Relaxed crystal structures

In3SbO7 (Cmcm), relaxed in HSE06:
{"group": "Cmcm", "cell": {"a": 7.217, "b": 10.19, "c": 7.239}, "sites": [["In", "4a", 0, 0, 0], ["In", "8g", 0.2379, 0.263, 0.25], ["Sb", "4b", 0, 0.5, 0], ["O", "4c", 0, 0.1398, 0.25], ["O", "4c", 0, 0.4324, 0.25], ["O", "4c", 0, 0.871, 0.25], ["O", "16h", 0.2004, 0.3725, 0.5281]]}

In12Sb3PO28 (C2/m), relaxed in HSE06:
{"group": "C2/m", "cell": {"a": 17.332, "b": 7.172, "c": 10.102, "beta": 124.66}, "sites": [["In", "2a", 0, 0, 0], ["In", "2d", 0, 0.5, 0.5], ["In", "4i", 0.251, 0, 0.2503], ["In", "8j", 0.1206, 0.2563, 0.8786], ["In", "8j", 0.1242, 0.2338, 0.3924], ["Sb", "2b", 0, 0.5, 0], ["Sb", "4i", 0.2455, 0, 0.7489], ["P", "2c", 0, 0, 0.5], ["O", "4i", 0.1146, 0, 0.5687], ["O", "4i", 0.124, 0, 0.9954], ["O", "4i", 0.1278, 0, 0.2686], ["O", "4i", 0.3734, 0, 0.94], ["O", "4i", 0.3765, 0, 0.5058], ["O", "4i", 0.3835, 0, 0.2434], ["O", "8j", 0.0131, 0.1728, 0.63], ["O", "8j", 0.0142, 0.2985, 0.144], ["O", "8j", 0.2365, 0.208, 0.8641], ["O", "8j", 0.2404, 0.3039, 0.3694]]}

In12PaSb3O28 (C2/m), relaxed in HSE06:
{"group": "C2/m", "cell": {"a": 17.648, "b": 7.247, "c": 10.251, "beta": 123.84}, "sites": [["In", "2a", 0, 0, 0], ["In", "2d", 0, 0.5, 0.5], ["In", "4i", 0.2512, 0, 0.251], ["In", "8j", 0.1259, 0.2588, 0.3677], ["In", "8j", 0.1285, 0.2332, 0.8633], ["Pa", "2b", 0, 0.5, 0], ["Sb", "2c", 0, 0, 0.5], ["Sb", "4i", 0.2478, 0, 0.7443], ["O", "4i", 0.124, 0, 0.6922], ["O", "4i", 0.1285, 0, 0.2585], ["O", "4i", 0.133, 0, 0.9932], ["O", "4i", 0.3685, 0, 0.7813], ["O", "4i", 0.3735, 0, 0.2407], ["O", "4i", 0.3792, 0, 0.5161], ["O", "8j", 0.0143, 0.1998, 0.3884], ["O", "8j", 0.0137, 0.2759, 0.8824], ["O", "8j", 0.2323, 0.2056, 0.6074], ["O", "8j", 0.2345, 0.3057, 0.1083]]}

BiIn12Sb3O28 (C2/m), relaxed in HSE06:
{"group": "C2/m", "cell": {"a": 17.711, "b": 7.231, "c": 10.219, "beta": 124.68}, "sites": [["Bi", "2a", 0, 0, 0], ["In", "2b", 0, 0.5, 0], ["In", "2c", 0, 0, 0.5], ["In", "4i", 0.2495, 0, 0.7493], ["In", "8j", 0.1252, 0.2391, 0.3641], ["In", "8j", 0.1269, 0.2641, 0.8624], ["Sb", "2d", 0, 0.5, 0.5], ["Sb", "4i", 0.251, 0, 0.2528], ["O", "4i", 0.123, 0, 0.4853], ["O", "4i", 0.1257, 0, 0.7564], ["O", "4i", 0.1282, 0, 0.2069], ["O", "4i", 0.3711, 0, 0.0119], ["O", "4i", 0.3735, 0, 0.7445], ["O", "4i", 0.3753, 0, 0.3081], ["O", "8j", 0.0137, 0.2131, 0.8837], ["O", "8j", 0.0137, 0.3001, 0.3868], ["O", "8j", 0.234, 0.2975, 0.6073], ["O", "8j", 0.2352, 0.1974, 0.1083]]}

In12Sb3AsO28 (C2/m), relaxed in HSE06:
{"group": "C2/m", "cell": {"a": 17.491, "b": 7.185, "c": 10.135, "beta": 124.78}, "sites": [["In", "2a", 0, 0, 0], ["In", "2d", 0, 0.5, 0.5], ["In", "4i", 0.2506, 0, 0.2505], ["In", "8j", 0.1227, 0.2589, 0.8834], ["In", "8j", 0.1245, 0.2352, 0.3909], ["Sb", "2b", 0, 0.5, 0], ["Sb", "4i", 0.2477, 0, 0.7494], ["As", "2c", 0, 0, 0.5], ["O", "4i", 0.1196, 0, 0.5626], ["O", "4i", 0.1245, 0, 0.9962], ["O", "4i", 0.1266, 0, 0.2671], ["O", "4i", 0.3741, 0, 0.9408], ["O", "4i", 0.3762, 0, 0.5053], ["O", "4i", 0.3801, 0, 0.2401], ["O", "8j", 0.0143, 0.1844, 0.6358], ["O", "8j", 0.0139, 0.2989, 0.143], ["O", "8j", 0.2363, 0.2046, 0.864], ["O", "8j", 0.2383, 0.3017, 0.3667]]}

In12TaSb3O28 (C2/m), relaxed in HSE06:
{"group": "C2/m", "cell": {"a": 17.714, "b": 7.219, "c": 10.204, "beta": 125.07}, "sites": [["In", "2a", 0, 0, 0], ["In", "2d", 0, 0.5, 0.5], ["In", "4i", 0.2501, 0, 0.2499], ["In", "8j", 0.125, 0.2376, 0.8622], ["In", "8j", 0.1253, 0.2609, 0.363], ["Ta", "2b", 0, 0.5, 0], ["Sb", "2c", 0, 0, 0.5], ["Sb", "4i", 0.2493, 0, 0.75], ["O", "4i", 0.1247, 0, 0.2538], ["O", "4i", 0.1245, 0, 0.6934], ["O", "4i", 0.1251, 0, 0.9869], ["O", "4i", 0.374, 0, 0.812], ["O", "4i", 0.3754, 0, 0.2475], ["O", "4i", 0.3747, 0, 0.517], ["O", "8j", 0.0145, 0.3001, 0.8854], ["O", "8j", 0.015, 0.2007, 0.3884], ["O", "8j", 0.2361, 0.2008, 0.609], ["O", "8j", 0.2368, 0.2993, 0.1087]]}

In12NbSb3O28 (C2/m), relaxed in HSE06:
{"group": "C2/m", "cell": {"a": 17.709, "b": 7.214, "c": 10.2, "beta": 125.06}, "sites": [["In", "2a", 0, 0, 0], ["In", "2d", 0, 0.5, 0.5], ["In", "4i", 0.2501, 0, 0.25], ["In", "8j", 0.125, 0.2377, 0.8623], ["In", "8j", 0.1252, 0.2612, 0.3626], ["Nb", "2b", 0, 0.5, 0], ["Sb", "2c", 0, 0, 0.5], ["Sb", "4i", 0.2495, 0, 0.7501], ["O", "4i", 0.1245, 0, 0.2538], ["O", "4i", 0.1246, 0, 0.6932], ["O", "4i", 0.125, 0, 0.9868], ["O", "4i", 0.3742, 0, 0.8114], ["O", "4i", 0.3753, 0, 0.2475], ["O", "4i", 0.3749, 0, 0.5171], ["O", "8j", 0.0148, 0.2008, 0.388], ["O", "8j", 0.0146, 0.3006, 0.8861], ["O", "8j", 0.2361, 0.2012, 0.609], ["O", "8j", 0.2368, 0.2992, 0.1087]]}

In3SbO7 (Pnma), no spin, relaxed in HSE06:
{"group": "Pnma", "cell": {"a": 10.166, "b": 7.253, "c": 7.238}, "sites": [["In", "4a", 0, 0, 0], ["In", "4c", 0.2307, 0.25, 0.2344], ["In", "4c", 0.2518, 0.25, 0.715], ["Sb", "4b", 0, 0, 0.5], ["O", "4c", 0.0562, 0.25, 0.4468], ["O", "4c", 0.1309, 0.25, 0.9718], ["O", "4c", 0.3629, 0.25, 0.4572], ["O", "8d", 0.0968, 0.5435, 0.2677], ["O", "8d", 0.1605, 0.5134, 0.6446]]}
